Relaxed crystal structures

Cu5Te4 (Pmm2), relaxed in r2SCAN:
{"group": "Pmm2", "cell": {"a": 3.835, "b": 7.63, "c": 7}, "sites": [["Cu", "1a", 0, 0, 0], ["Cu", "1b", 0, 0.5, 0.0198], ["Cu", "1c", 0.5, 0, 0.2463], ["Cu", "2h", 0.5, 0.2488, 0.0097], ["Te", "1c", 0.5, 0, 0.7546], ["Te", "1d", 0.5, 0.5, 0.7686], ["Te", "2g", 0, 0.2503, 0.2809]]}

Cu5Te4 (P3m1), relaxed in r2SCAN:
{"group": "P3m1", "cell": {"a": 4.239, "c": 13.193}, "sites": [["Te", "1a", 0, 0, 0.1061], ["Cu", "1b", "1/3", "2/3", 0.1626], ["Cu", "1a", 0, 0, 0.3094], ["Te", "1b", "1/3", "2/3", 0.3691], ["Cu", "1c", "2/3", "1/3", 0.4517], ["Cu", "1b", "1/3", "2/3", 0.5772], ["Te", "1c", "2/3", "1/3", 0.6435], ["Cu", "1c", "2/3", "1/3", 0.8412], ["Te", "1a", 0, 0, 0.8871]]}

Ni5Te4 (Pmm2), relaxed in r2SCAN:
{"group": "Pmm2", "cell": {"a": 3.755, "b": 7.468, "c": 6.129}, "sites": [["Ni", "1a", 0, 0, -0.0165], ["Ni", "1b", 0, 0.5, 0], ["Ni", "1c", 0.5, 0, 0.2919], ["Ni", "2h", 0.5, 0.2456, -0.0073], ["Te", "1c", 0.5, 0, 0.7127], ["Te", "1d", 0.5, 0.5, 0.7315], ["Te", "2g", 0, 0.2497, 0.2799]]}

Pd5Te4 (Pmm2), relaxed in r2SCAN:
{"group": "Pmm2", "cell": {"a": 4.063, "b": 8.017, "c": 6.363}, "sites": [["Pd", "1a", 0, 0, -0.0119], ["Pd", "1b", 0, 0.5, -0.01], ["Pd", "1c", 0.5, 0, 0.3148], ["Pd", "2h", 0.5, 0.2554, -0.0067], ["Te", "1c", 0.5, 0, 0.7246], ["Te", "1d", 0.5, 0.5, 0.7196], ["Te", "2g", 0, 0.2456, 0.2893]]}
